Relaxed structures: ScTa on amorphous ZrO2

The learned potential PET-MAD made the oxide and the electrode by melting and quenching. DFT then relaxed the atoms toward forces of 0.1 eV/Å.

A periodic stack of oxide and electrode (O84Sc28Ta28Zr42), relaxed in r2SCAN:
182
Lattice="10.5 0 0 0 10.5 0 0 0 25.3049" pbc="T T T"
Zr 1.072 5.977 0.284
O 3.362 7.327 0.385
Zr 9.469 9.269 0.483
Zr 10.142 2.349 0.747
O 8.061 7.597 0.775
O 3.412 0.331 0.998
Zr 6.93 1.05 0.998
O 5.331 2.588 0.999
O 0.265 0.314 1.139
O 0.51 4.227 1.084
O 0.296 7.708 1.091
O 8.158 2.779 1.381
O 5.038 5.614 1.729
O 5.292 8.512 1.651
O 7.957 9.905 1.723
O 2.803 2.779 1.827
Zr 6.822 4.41 1.798
O 2.196 5.952 2.138
Zr 1.857 0.116 2.368
O 2.553 8.757 2.432
Zr 7.133 8.028 2.542
Zr 3.921 7.171 2.668
O 5.976 0.87 2.894
O 0.297 2.334 2.873
O 7.654 5.856 2.893
Zr 1.62 4.064 3.049
Zr 4.528 2.451 3.055
Zr 0.888 7.596 3.171
O 6.148 3.563 3.416
O 9.2 7.822 3.382
O 0.27 5.543 3.604
O 0.487 9.687 3.757
O 2.774 0.993 3.933
O 3.455 4.058 4.032
O 5.53 7.321 3.992
O 7.301 9.23 4.266
Zr 9.076 5.95 4.484
O 2.545 7.2 4.45
O 8.462 1.058 4.831
Zr 10.205 2.018 4.837
Zr 6.501 0.627 4.884
O 4.791 1.926 5.12
O 9.014 3.907 5.116
Zr 9.428 9.116 5.076
O 1.277 3.335 5.212
Zr 3.349 0.395 5.732
Zr 6.245 8.074 5.747
O 5.034 9.8 5.666
O 8.093 7.205 5.895
Zr 3.491 3.726 6.088
O 10.48 0.406 6.215
Zr 1.547 7.201 6.222
Zr 7.295 3.682 6.402
O 5.386 4.571 6.475
Sc 0.214 4.359 6.706
O 2.453 9.252 6.67
O 6.816 1.701 6.787
O 2.244 5.305 6.754
O 10.32 8.349 6.843
O 3.083 1.889 7.036
Sc 8.653 0.833 7.291
O 5.55 7.685 7.64
Sc 9.158 6.857 7.785
Sc 0.784 9.818 7.846
Sc 3.693 8.501 8.204
Sc 5.587 5.542 8.32
Sc 6.166 1.791 8.754
Sc 2.367 5.302 8.918
Sc 2.951 2.019 9.072
Sc 10.45 2.778 9.207
Ta 8.034 4.175 9.195
Sc 6.583 8.814 9.292
Ta 8.619 0.818 10.133
Ta 1.564 7.833 10.289
Ta 0.826 0.16 10.497
Ta 9.303 8.663 10.461
Ta 10.21 5.656 10.552
Ta 3.637 10.017 10.641
Ta 7.442 6.199 10.886
Ta 4.508 7.348 10.966
Sc 5.035 3.784 11.121
Sc 6.382 0.697 11.687
Sc 1.523 2.596 11.858
Ta 2.518 5.563 11.87
Sc 8.486 3.301 11.995
Ta 7.309 8.425 12.398
Sc 10.21 7.387 12.861
Sc 1.825 9.553 12.94
Sc 9.356 0.3 13.001
Ta 3.929 1.254 13.148
Ta 5.39 5.867 13.122
Ta 4.779 8.993 13.164
Ta 0.591 4.657 13.724
Ta 3.419 3.908 13.938
Ta 8.145 5.61 13.874
Ta 6.258 3.218 14.204
Ta 6.57 0.34 14.541
Sc 2.596 6.826 14.707
Ta 1.428 1.81 14.895
Ta 8.301 8.423 14.986
Ta 9.295 3.251 15.086
Ta 3.292 9.983 15.285
Sc 5.533 7.5 15.583
Ta 10.307 6.473 15.651
Ta 9.177 0.626 15.869
Ta 0.53 9.224 15.94
Sc 4.278 2.019 16.25
Ta 1.262 4.245 16.462
Sc 4.772 4.886 16.53
Sc 7.882 5.509 16.816
Sc 7.132 2.292 17.192
Sc 5.516 9.88 17.263
Ta 2.675 8.25 17.386
Sc 2.014 0.671 17.621
Sc 8.538 8.765 17.925
O 5.585 1.246 18.246
O 7.169 4.083 18.189
O 4.749 5.115 18.537
O 8.165 6.664 18.602
O 1.599 4.625 18.657
Zr 6.064 6.988 18.724
Sc 9.583 1.202 18.767
Zr 10.355 6.298 18.755
O 3.178 1.975 18.945
O 6.55 9.013 18.927
O 1.711 7.378 19.105
Zr 4.985 3.158 19.363
O 0.981 0.806 19.461
O 7.813 1.929 19.461
O 10.108 3.031 19.454
Zr 3.116 5.918 19.537
Zr 0.711 9.165 19.596
O 8.983 9.884 19.817
Zr 8.308 3.979 19.948
Zr 6.712 0.316 19.969
Zr 1.53 2.914 20.046
O 4.823 7.012 20.333
Zr 3.418 0.284 20.406
O 3.424 4.02 20.594
O 9.662 5.397 20.566
O 5.203 1.571 20.809
O 6.324 4.055 20.79
O 2.129 9.459 21.288
O 10.458 8.045 21.444
O 5.032 9.734 21.414
O 2.625 6.331 21.484
O 2.348 1.583 21.57
O 8.614 3.252 21.873
O 1.088 3.843 21.914
Zr 8.839 9.18 21.888
O 7.409 0.333 22.014
O 7.25 7.943 22.098
Zr 5.2 7.779 22.158
O 10.099 0.407 22.418
Zr 2.89 4.573 22.619
Zr 1.696 7.855 22.599
O 7.871 5.484 22.727
Zr 6.372 4.13 22.823
Zr 9.883 4.786 22.767
Zr 5.374 0.954 22.88
O 4.829 5.57 22.883
Zr 1.561 0.535 23.166
Zr 8.696 1.693 23.159
O 4.38 2.904 23.266
O 3.606 8.291 23.293
O 1.399 5.943 23.535
O 6.798 2.313 23.684
O 3.6 0.461 23.82
O 8.915 8.736 23.916
O 1.195 9.234 24.008
O 9.733 3.199 24.135
Zr 7.8 6.961 24.187
O 5.773 7.599 24.316
O 9.661 5.971 24.472
O 1.489 1.921 24.66
O 5.915 0.018 24.829
O 3.106 4.518 24.806
O 8.768 0.845 25.048
O 6.595 5.054 24.973
Zr 4.659 5.914 25.059
Zr 3.461 2.29 25.211
Zr 4.254 9.223 25.204

A periodic stack of oxide and electrode (O84Sc28Ta28Zr42), relaxed in r2SCAN:
182
Lattice="10.5 0 0 0 10.5 0 0 0 25.0142" pbc="T T T"
Zr 1.772 3.806 0.255
Zr 6.613 5.889 0.545
O 2.546 1.966 0.725
O 7.187 2.384 0.747
Zr 9.036 3.426 0.809
Zr 9.216 9.153 1.034
O 0.141 5.003 1.054
O 3.058 7.064 1.165
O 0.134 2.454 1.368
O 0.203 7.571 1.389
Zr 2.008 8.911 1.646
O 4.906 1.703 1.671
O 3.011 4.3 1.727
O 8.201 5.184 1.849
O 0.354 10.146 1.863
O 8.429 0.243 2.113
O 5.673 5.358 2.35
Zr 6.738 1.417 2.537
O 8.313 7.941 2.525
O 3.092 10.448 2.465
Zr 3.299 2.352 2.686
Zr 9.976 6.257 2.799
O 8.493 2.709 2.947
Zr 3.534 5.998 2.947
Zr 10.131 1.227 2.972
O 5.927 10.192 3.33
O 1.443 5.77 3.492
O 2.582 8.122 3.451
Zr 7.256 4.513 3.578
O 1.42 2.214 3.666
O 5.201 7.766 3.78
O 6.107 2.859 3.988
Zr 7.132 8.568 4.019
O 3.422 3.99 4.089
Zr 4.042 9.589 4.094
O 9.548 4.85 4.293
O 10.155 7.517 4.42
O 0.189 0.09 4.722
O 3.784 1.256 4.654
O 7.345 6.196 4.724
Zr 1.17 4.088 4.813
O 8.003 10.297 4.852
O 3.451 6.476 5.215
Zr 1.629 7.53 5.275
Zr 1.73 1.07 5.731
Zr 4.604 2.932 5.664
O 2.602 9.492 5.714
O 0.099 2.604 5.762
Zr 5.467 6.989 5.923
O 5.269 9.311 5.908
Zr 9.117 6.31 6.001
O 5.281 4.832 6.08
O 1.039 5.63 6.192
O 7.848 8.187 6.249
Zr 9.574 9.692 6.188
Sc 6.662 0.266 6.334
O 2.559 3.228 6.336
O 0.171 8.047 6.742
O 6.275 2.244 6.761
Sc 3.16 5.347 6.931
O 8.816 4.412 7.057
O 8.433 0.532 7.356
Zr 9.535 2.343 7.479
Sc 6.715 4.47 7.591
Sc 3.904 9.537 7.63
Ta 7.255 7.634 8.191
Sc 2.698 2.576 8.323
Sc 0.937 8.053 8.633
Ta 5.611 1.731 8.687
Sc 9.53 5.231 8.883
Ta 1.09 0.43 8.959
Ta 4.418 6.891 9.103
Sc 8.354 0.171 9.466
Ta 4.769 3.964 10.075
Ta 7.647 3.06 10.192
Ta 10.47 2.601 10.315
Ta 6.851 5.883 10.255
Ta 5.99 8.852 10.416
Sc 2.068 4.723 10.47
Ta 8.917 7.855 10.49
Sc 3.056 1.422 10.917
Ta 3.15 8.939 10.9
Ta 1.072 7.023 11.443
Ta 0.343 9.814 11.452
Ta 9.184 5.123 11.69
Sc 5.93 1.293 11.825
Ta 4.378 6.576 11.881
Ta 8.037 9.757 12.417
Ta 6.477 4.361 12.546
Ta 8.649 2.251 12.645
Ta 7.189 7.131 12.774
Sc 3.575 3.832 13.04
Sc 1.018 1.718 13.109
Ta 5.129 8.964 13.215
Ta 0.54 4.597 13.336
Ta 10.06 7.539 13.51
Ta 2.082 9.22 13.621
Sc 4.074 1.026 14.267
Sc 2.583 6.468 14.388
Ta 9.893 10.223 14.438
Ta 6.913 0.346 14.625
Ta 8.521 5.151 14.585
Ta 6.486 2.934 14.79
Sc 5.626 5.96 15.034
Ta 9.341 2.434 15.253
Sc 7.77 8.29 15.491
Sc 1.416 0.999 16.019
Sc 4.395 8.954 16
Sc 0.461 4.742 16.245
Sc 0.969 8.215 16.208
Sc 3.521 3.743 16.364
Sc 8.622 0.231 17.247
Sc 5.658 1.251 17.41
Sc 7.82 3.69 17.35
O 4.618 9.855 17.834
Sc 8.376 6.636 17.874
O 8.382 8.713 17.896
O 0.942 4.466 18.196
O 1.815 8.249 18.222
O 3.692 4.455 18.325
Sc 5.533 5.572 18.426
Zr 2.413 6.202 18.515
Sc 0.204 2.249 18.57
O 6.028 3.087 18.569
Zr 6.344 8.996 18.653
Zr 2.72 10.313 18.694
O 7.066 0.398 19.006
Zr 10.424 8.972 18.994
O 9.661 0.5 19.101
O 8.856 3.273 19.061
O 4.194 6.895 19.334
O 9.748 6.801 19.431
Zr 4.06 2.842 19.595
O 6.864 7.168 19.588
Zr 10.377 4.812 19.951
O 3.632 0.846 20.288
Zr 7.133 3.584 20.29
O 1.398 9.937 20.338
O 1.709 5.758 20.401
O 5.225 9.189 20.42
O 0.281 2.82 20.68
Zr 8.583 0.482 20.834
O 5.681 4.97 20.837
O 9.1 8.988 20.851
O 5.515 2.392 21.097
Zr 8.435 6.968 21.116
O 8.624 4.895 21.236
Zr 5.099 7.245 21.172
O 2.995 3.307 21.316
Zr 1.73 1.426 21.397
O 8.066 2.287 21.737
Zr 4.871 0.243 21.797
O 10.338 0.546 22.071
Zr 2.034 4.906 22.269
O 6.88 7.35 22.298
O 6.922 10.435 22.271
O 9.973 7.082 22.446
Zr 0.421 8.982 22.367
O 3.951 6.11 22.485
Zr 9.644 3.437 22.577
O 2.158 8.188 22.586
Zr 4.941 3.87 22.776
O 4.756 8.744 22.833
O 3.132 0.699 22.89
O 1.043 3.249 23.28
O 5.32 1.916 23.57
O 3.366 3.991 23.905
Zr 6.64 8.695 23.895
Zr 7.283 1.262 24.019
O 6.233 4.658 24.075
O 9.123 4.802 24.072
O 1.639 5.948 24.069
Zr 3.382 7.511 24.069
O 9.073 2.218 24.15
O 0.026 8.739 24.323
Zr 10.208 6.537 24.492
O 8.211 9.973 24.458
Zr 3.954 0.77 24.894
O 5.421 7.348 24.918
O 8.097 7.354 24.938
O 5.798 10.322 24.899
O 3.027 9.403 24.972

A periodic stack of oxide and electrode (O84Sc28Ta28Zr42), relaxed in r2SCAN:
182
Lattice="10.5 0 0 0 10.5 0 0 0 24.8566" pbc="T T T"
O 2.302 2.041 0
Zr 3.46 3.941 0.105
Zr 7.009 9.285 0.145
Zr 6.928 2.093 0.177
O 8.831 3.129 0.243
O 5.013 5.27 0.2
O 1.072 8.028 0.4
O 0.265 0.576 0.824
O 8.034 0.497 0.89
O 2.132 5.235 0.898
O 9.025 8.71 0.907
O 5.519 0.088 1.127
O 7.368 5.979 1.121
O 2.823 10.176 1.264
O 10.029 5.674 1.556
O 0.602 3.11 1.686
Zr 5.403 6.55 1.707
O 4.036 8 1.746
O 6.792 2.99 2.037
O 6.652 8.277 2.009
Zr 1.951 1.474 2.079
O 3.384 3.313 2.238
Zr 1.843 8.472 2.201
Zr 8.979 3.723 2.264
Zr 8.689 7.056 2.425
Zr 9.436 10.369 2.404
Zr 1.662 4.617 2.875
Zr 4.875 9.612 2.88
O 1.912 6.626 3.147
O 10.283 8.284 3.091
O 1.062 10.361 3.073
O 9.288 1.852 3.185
O 3.702 0.86 3.293
Zr 5.184 2.396 3.252
O 8.13 5.189 3.373
O 5.336 5.997 3.568
O 6.186 0.717 3.818
O 10.368 4.234 3.978
O 3.127 8.88 3.968
O 1.715 2.196 4.199
O 8.616 9.925 4.232
O 8.233 7.318 4.619
O 5.758 8.857 4.667
O 2.515 4.771 4.836
Zr 2.221 0.051 4.871
Zr 10.235 2.378 5.02
O 5.037 3.151 5.002
Zr 2.401 6.897 5.151
Zr 6.053 6.889 5.178
Zr 8.979 5.388 5.293
Zr 7.044 10.242 5.442
O 0.256 0.368 5.535
Zr 9.862 8.638 5.484
O 0.238 6.59 5.556
O 8.386 3.357 5.704
O 1.587 8.772 5.932
O 4.225 6.781 6.046
Zr 3.002 3.167 6.069
O 3.38 1.024 6.2
O 6.955 5.503 6.365
O 6.333 1.177 6.749
O 0.91 2.735 6.835
Zr 6.471 3.352 6.787
O 8.688 9.999 6.944
O 4.543 4.004 7.379
Sc 0.016 0.743 7.54
Sc 0.368 6.133 7.628
Sc 4.61 0.244 7.684
Ta 9.327 3.439 7.763
Sc 3.975 5.99 7.927
Sc 1.711 8.578 7.985
Sc 7.741 5.976 8.312
Sc 7.569 0.818 8.513
Ta 8.992 8.677 8.548
Ta 1.456 3.42 8.768
Sc 4.449 3.221 9.376
Ta 6.247 8.397 9.474
Sc 2.608 0.993 9.757
Ta 7.507 3.461 9.895
Ta 3.553 8.589 10.043
Ta 0.451 9.998 10.073
Ta 10.105 4.856 10.17
Ta 9.884 1.943 10.271
Ta 2.455 5.706 10.534
Ta 5.475 0.25 10.652
Sc 0.278 7.586 10.796
Sc 5.423 5.568 10.864
Sc 8.259 9.618 11.484
Ta 1.671 3.115 11.622
Sc 8.194 6.51 11.924
Ta 3.216 10.295 12.231
Ta 7.423 1.807 12.303
Sc 5.187 7.989 12.313
Ta 9.411 3.553 12.456
Sc 4.485 2.409 12.728
Ta 2.364 7.694 12.839
Sc 0.344 0.572 12.864
Ta 0.667 5.574 12.94
Ta 3.349 5.066 13.179
Ta 5.915 10.377 13.604
Sc 6.582 4.625 13.752
Ta 10.188 8.208 13.978
Sc 1.582 3.106 14.621
Ta 8.575 10.44 14.633
Ta 7.245 7.842 14.675
Ta 9.2 5.73 14.883
Ta 4.763 6.555 14.866
Sc 3.599 9.074 14.936
Ta 6.631 2.062 15.099
Ta 9.154 2.942 15.071
Sc 1.719 6.556 15.706
Sc 4.057 1.12 15.901
Sc 0.962 10.375 16.094
Sc 4.427 4.077 16.164
Ta 6.49 9.897 16.431
Ta 7.429 4.321 16.657
Sc 9.123 8.263 16.717
Sc 0.217 4.247 17.299
Sc 8.555 1.547 17.506
Sc 5.821 7.063 17.537
O 1.288 6.106 17.787
O 1.57 9.563 17.849
O 4.163 0.961 17.96
O 4.361 3.813 18.226
O 5.747 9.085 18.232
Zr 3.597 9.389 18.341
O 7.529 3.294 18.429
Sc 2.812 2.423 18.669
Zr 3.1 5.493 18.69
O 9.521 8.25 18.731
Zr 5.741 2.117 18.933
O 4.098 7.314 18.956
O 9.729 4.571 19.149
O 6.534 5.97 19.187
Zr 7.56 9.589 19.229
Zr 10.427 6.554 19.394
Zr 0.028 10.178 19.371
O 1.772 4.012 19.494
O 1.514 1.191 19.553
Zr 0.058 2.763 20.184
Zr 7.821 4.599 20.235
O 3.836 10.02 20.324
O 6.509 0.528 20.436
O 3.935 2.186 20.418
O 6.226 3.354 20.629
O 1.513 6.535 20.601
O 3.854 5.263 20.693
O 8.975 6.391 20.785
Zr 5.319 6.641 20.783
O 1.321 9.389 20.788
O 9.005 9.599 20.872
O 6.667 8.361 21.04
O 8.815 2.943 21.239
Zr 2.358 0.747 21.385
Zr 5.299 9.765 21.734
Zr 8.515 0.861 21.791
O 1.462 2.574 21.802
Zr 2.164 4.613 21.766
O 6.772 5.742 21.906
O 4.115 7.943 21.852
Zr 2.055 8.05 22.125
Zr 5.249 2.65 22.228
Zr 8.404 7.674 22.302
O 4.105 0.917 22.555
O 3.703 3.837 22.923
O 0.001 7.947 22.915
O 6.745 1.167 22.999
O 2.103 6.243 23.106
O 10.07 0.995 23.189
O 2.082 9.889 23.243
O 8.418 9.556 23.353
O 6.62 3.597 23.554
O 0.786 4.219 23.648
O 9.058 5.97 23.618
O 6.947 7.528 23.816
O 5.242 9.484 23.774
Zr 7.141 5.453 24.047
Zr 10.372 9.597 24.206
Zr 0.237 2.474 24.428
Zr 0.469 6.123 24.488
Zr 3.914 0.338 24.574
O 4.838 2.237 24.83

A periodic stack of oxide and electrode (O84Sc28Ta28Zr42), relaxed in r2SCAN:
182
Lattice="10.5 0 0 0 10.5 0 0 0 24.9888" pbc="T T T"
O 6.16 4.155 0.042
Zr 3.58 9.517 0.021
O 2.246 6.065 0.053
Zr 7.304 8.861 0.095
O 8.732 3.289 0.235
Zr 7.76 5.515 0.159
O 8.023 0.236 0.424
Zr 7.017 2.152 0.388
Zr 4.434 6.067 0.458
O 0.683 3.887 1.032
O 10.492 1.464 1.118
O 8.496 7.477 1.224
O 3.829 7.836 1.424
O 0.108 9.291 1.414
O 2.771 0.005 1.498
O 3.733 4.419 1.488
O 5.474 1.671 1.614
O 6.155 9.223 1.908
O 0.635 6.837 1.976
O 8.29 4.863 2.134
Zr 1.778 5.144 2.055
O 5.785 6.27 2.133
Zr 9.589 3.171 2.321
O 7.858 2.071 2.416
Zr 1.162 0.42 2.515
Zr 4.266 2.81 2.843
Zr 6.825 0.368 3.028
O 2.394 2.098 3.023
Zr 9.677 7.993 2.99
Zr 5.014 8.016 3.148
O 8.617 9.749 3.276
O 0.324 4.384 3.434
Zr 7.019 5.465 3.586
O 10.464 1.751 3.831
O 2.857 4.747 3.845
O 5.599 3.983 3.944
O 0.647 9.546 4.049
O 5.3 1.284 4.15
O 8.231 6.987 4.266
O 3.496 8.736 4.383
O 6.125 9.303 4.476
Zr 1.632 3.186 4.673
O 5.588 6.656 4.728
O 0.213 7.058 4.735
Zr 9.496 0.203 4.941
O 7.762 1.167 4.924
O 8.015 4.248 5.014
Zr 1.796 8.191 5.347
Zr 6.497 2.688 5.399
Zr 4.138 5.059 5.471
Zr 9.475 5.681 5.781
Zr 4.817 10.202 5.896
O 0.329 4.13 6.008
Zr 7.016 8.024 5.995
O 2.757 6.524 6.11
O 8.767 9.152 6.088
O 5.358 1.476 6.718
O 10.27 0.782 6.755
O 5.498 4.068 6.759
O 7.823 6.338 6.919
O 5.141 8.363 6.949
Sc 3.623 2.552 7.023
O 1.83 8.844 7.268
Sc 10.118 2.786 7.38
Ta 1.783 4.954 7.43
Sc 1.633 0.396 7.681
Sc 3.593 7.435 7.898
Sc 8.748 10.147 7.91
Sc 7.084 4.563 8.046
Sc 6.007 1.179 8.641
Sc 8.265 7.178 8.858
Ta 6.133 8.867 8.884
Ta 4.171 4.366 8.95
Sc 0.762 8.18 9.001
Ta 10.29 5.198 9.264
Ta 1.771 3.132 9.536
Sc 8.824 2.267 10.031
Ta 5.367 6.225 10.335
Ta 0.963 0.755 10.463
Sc 2.292 6.118 10.482
Sc 4.049 9.032 10.693
Ta 9.318 9.363 10.714
Ta 3.745 1.502 10.799
Ta 6 3.181 10.757
Ta 8.065 5.084 10.985
Sc 6.756 0.087 11.647
Ta 10.202 6.777 11.772
Ta 0.164 3.812 11.874
Ta 3.558 4.018 11.915
Ta 7.071 7.534 11.923
Sc 1.508 9.126 12.374
Ta 9.943 0.975 12.59
Ta 7.949 2.885 12.741
Ta 4.024 6.948 12.812
Ta 2.178 1.782 13.185
Ta 5.999 5.02 13.185
Ta 5.288 2.083 13.407
Ta 9.111 8.806 13.44
Ta 1.724 5.268 13.582
Ta 8.825 5.573 13.764
Sc 4.017 9.8 14.262
Ta 7.759 0.679 14.544
Sc 10.312 3.097 14.72
Sc 6.642 7.665 14.794
Sc 0.694 7.458 14.881
Ta 0.44 10.496 14.863
Sc 3.822 3.815 14.999
Ta 7.167 3.45 15.212
Ta 3.678 6.937 15.335
Sc 5.782 1.474 16.858
Sc 9.016 5.612 16.896
Sc 5.669 5.437 16.966
Sc 9.303 8.775 16.982
Sc 9.134 1.478 17.071
Sc 1.97 1.666 17.148
Sc 1.807 5.359 17.074
Sc 5.372 8.572 17.378
Sc 2.113 8.468 17.556
O 2.249 0.023 18.237
O 7.442 1.759 18.236
O 10.449 5.024 18.244
O 7.479 5.311 18.232
O 2.23 3.577 18.273
O 5.528 10.421 18.275
O 0.22 1.764 18.368
O 0.272 8.737 18.613
O 2.039 6.607 18.733
O 3.825 8.526 18.748
O 4.927 4.733 18.923
Zr 6.873 3.548 19.027
Zr 7.428 10.359 19.173
Zr 7.317 7.097 19.297
Zr 4.085 6.589 19.435
Zr 0.065 6.845 19.455
Zr 3.726 3.15 19.604
Zr 0.362 3.519 19.595
Zr 0.507 10.492 19.601
Zr 3.888 10.486 19.567
O 8.886 3.317 20.019
O 8.111 8.746 20.197
O 9.279 0.606 20.48
O 1.642 2.305 20.668
O 8.91 6.413 20.71
O 5.791 6.672 20.775
O 2.198 10.128 20.764
O 4.197 1.47 21
O 0.727 5.107 20.954
O 6.494 3.302 21.064
O 6.945 0.478 21.22
O 3.089 7.073 21.322
O 0.175 8.863 21.347
O 3.659 4.087 21.521
O 4.768 9.31 21.461
Zr 8.279 2.096 21.632
Zr 8.801 9.443 21.964
Zr 2.168 8.742 22.228
Zr 9.571 5.468 22.307
Zr 2.616 2.022 22.474
Zr 5.396 7.619 22.502
Zr 5.355 0.525 22.586
O 9.622 3.43 22.577
Zr 2.511 5.522 22.667
Zr 5.674 3.921 22.824
O 0.889 6.821 22.906
O 7.066 8.753 22.905
O 9.157 0.667 23.024
O 7.54 5.194 23.034
O 3.249 0.063 23.167
O 6.894 2.088 23.306
O 4.439 2.357 23.413
O 1.764 3.765 23.37
O 4.514 5.582 23.374
O 1.042 1.316 23.7
O 3.685 7.928 23.658
O 9.332 8.669 24.003
O 1.435 9.092 24.224
Zr 0.123 2.997 24.316
O 9.69 5.74 24.412
O 5.469 10.051 24.438
O 6.235 7.04 24.642
Zr 10.228 10.442 24.672
Zr 0.406 7.365 24.959

A periodic stack of oxide and electrode (O84Sc28Ta28Zr42), relaxed in r2SCAN:
182
Lattice="10.5 0 0 0 10.5 0 0 0 24.9245" pbc="T T T"
Zr 4.836 5.355 0.032
Zr 1.941 2.679 0.317
Zr 9.577 0.361 0.42
Zr 1.828 8.015 0.422
Zr 7.421 3.063 0.646
Zr 9.872 5.78 0.564
O 3.174 4.24 0.825
O 0.301 9.214 1.023
O 5.712 9.813 1.11
O 3.137 9.396 1.18
O 3.369 1.55 1.334
O 0.649 4.078 1.292
O 3.469 6.741 1.295
O 6.228 7.187 1.26
O 8.261 9.444 1.455
O 0.729 1.414 1.557
O 8.556 4.484 1.598
O 6.026 1.864 1.743
O 5.873 4.455 1.687
O 0.903 6.732 1.792
O 8.601 1.599 1.932
O 8.915 6.889 2.017
Zr 4.673 8.254 2.204
Zr 2.194 5.211 2.394
Zr 7.011 0.208 2.637
Zr 2.39 0.356 2.651
Zr 7.225 5.935 2.703
Zr 10.25 2.689 2.987
Zr 9.576 8.521 3.03
Zr 5.503 3.075 3.422
O 3.599 4.054 3.613
O 3.32 9.227 3.637
O 5.349 6.665 3.672
O 5.794 9.322 3.667
O 0.767 9.717 3.74
O 0.678 4.34 3.781
O 3.927 1.276 3.873
O 1.462 1.825 3.961
O 7.119 4.256 3.968
O 8.46 9.941 3.975
O 2.521 6.434 4.11
O 6.574 1.444 4.257
O 8.017 7.293 4.282
O 9.428 1.938 4.694
O 0.077 7.408 4.708
Zr 1.949 8.306 4.914
Zr 2.935 2.708 5.232
Zr 4.437 10.264 5.241
Zr 6.327 7.901 5.259
Zr 0.752 5.556 5.433
Zr 4.156 5.686 5.388
Zr 0.411 0.719 5.636
O 5.044 3.633 5.582
Zr 8.033 0.619 5.739
O 4.131 7.998 5.768
O 9.263 5.147 5.998
O 6.203 5.961 6.025
O 2.339 10.033 5.999
Zr 7.396 4.229 6.108
O 2.492 4.547 6.071
O 6.277 9.897 6.107
Sc 9.151 7.592 6.298
O 4.078 1.458 6.44
O 9.732 9.56 6.376
O 1.47 2.203 6.678
O 7.199 2.224 6.801
Sc 5.32 2.559 7.649
Sc 2.702 0.642 7.775
Sc 3.732 7.938 7.838
Sc 9.643 4.908 8.042
Sc 2.13 4.507 8.132
Ta 6.501 6.434 8.073
Sc 6.483 9.387 8.052
Sc 9.952 9.919 8.44
Ta 8.228 1.87 8.661
Ta 0.386 2.067 8.666
Ta 4.469 5.231 9.245
Ta 7.328 4.223 9.584
Sc 1.125 7.24 9.676
Ta 4.433 10.216 9.944
Sc 8.571 6.8 10.236
Sc 3.558 2.656 10.273
Ta 5.276 7.67 10.338
Ta 1.585 0.272 10.631
Sc 7.75 9.706 10.615
Sc 10.223 4.084 10.871
Sc 6.514 1.834 11.284
Ta 9.626 1.254 11.434
Ta 5.942 5.415 11.486
Ta 2.904 5.249 11.696
Sc 2.795 8.398 11.887
Ta 10.277 8.86 11.881
Ta 3.759 0.766 12.423
Ta 1.649 2.66 12.562
Ta 0.58 6.273 12.589
Sc 5.879 9.119 12.789
Sc 7.878 3.922 13.142
Sc 8.088 7.143 13.199
Sc 4.589 3.536 13.464
Ta 8.474 10.294 13.564
Ta 1.077 10.451 13.598
Sc 4.618 6.539 13.918
Ta 2.124 4.707 14.458
Sc 10.083 2.132 14.641
Ta 1.862 7.674 14.589
Ta 3.867 9.801 14.675
Sc 6.27 1.312 14.76
Ta 2.64 1.935 15.107
Sc 9.806 5.437 15.238
Ta 9.86 8.514 15.191
Ta 6.795 5.719 15.43
Ta 6.691 8.765 15.781
Ta 3.936 7.831 16.479
Ta 1.659 10.055 16.499
Sc 4.429 4.229 16.657
Sc 8.77 0.105 16.911
Sc 8.058 3.431 17.052
Sc 1.031 3.648 17.141
Sc 4.603 0.189 17.195
Ta 8.358 6.939 17.199
Ta 0.992 7.438 17.209
O 8.047 1.559 18.098
O 2.913 7.15 18.166
O 2.668 0.36 18.256
O 9.917 6.859 18.618
O 4.454 4.891 18.7
O 1.48 4.983 18.691
O 0.114 2.794 18.835
Zr 6.703 8.765 18.843
O 7.107 6.819 19.078
O 5.023 9.997 19.112
O 8.191 3.99 19.193
Zr 6.373 4.998 19.307
Zr 2.98 8.979 19.254
Zr 10.048 4.898 19.433
Zr 1.395 1.404 19.479
Zr 2.985 5.831 19.79
O 8.502 9.129 19.874
Zr 8.001 2.048 20.065
O 3.165 2.347 20.09
Zr 10.353 8.22 20.103
O 6.051 2.889 20.239
O 1.173 9.897 20.224
Zr 4.813 1.11 20.397
O 4.105 7.527 20.575
O 1.381 6.957 20.798
O 6.812 0.464 20.851
O 0.023 3.993 21.214
O 9.431 6.368 21.242
O 9.359 1.072 21.254
O 3.493 10.116 21.293
O 6.46 5.282 21.438
O 2.604 4.862 21.542
O 1.316 1.656 21.602
Zr 8.243 9.833 21.885
O 8.068 3.091 21.994
O 10.187 9.06 22.106
O 4.715 1.935 22.204
Zr 2.897 2.931 22.173
Zr 0.746 5.598 22.345
Zr 1.406 10.196 22.343
O 7.152 8.125 22.438
Zr 6.111 3.447 22.464
Zr 4.315 8.419 22.46
Zr 9.965 2.573 22.683
Zr 7.944 6.1 22.659
O 4.329 4.184 23.378
O 2.491 8.718 23.376
O 1.297 3.557 23.461
O 9.537 4.956 23.518
O 5.334 9.807 23.538
O 0.328 0.734 23.752
O 2.955 1.473 23.825
O 4.984 7.081 23.816
O 8.178 10.141 23.932
O 6.811 4.698 24.091
O 0.977 6.54 24.14
O 6.222 2.11 24.171
O 8.38 7.073 24.437
O 9.032 2.338 24.505
Zr 6.97 8.567 24.65
Zr 4.766 0.871 24.767
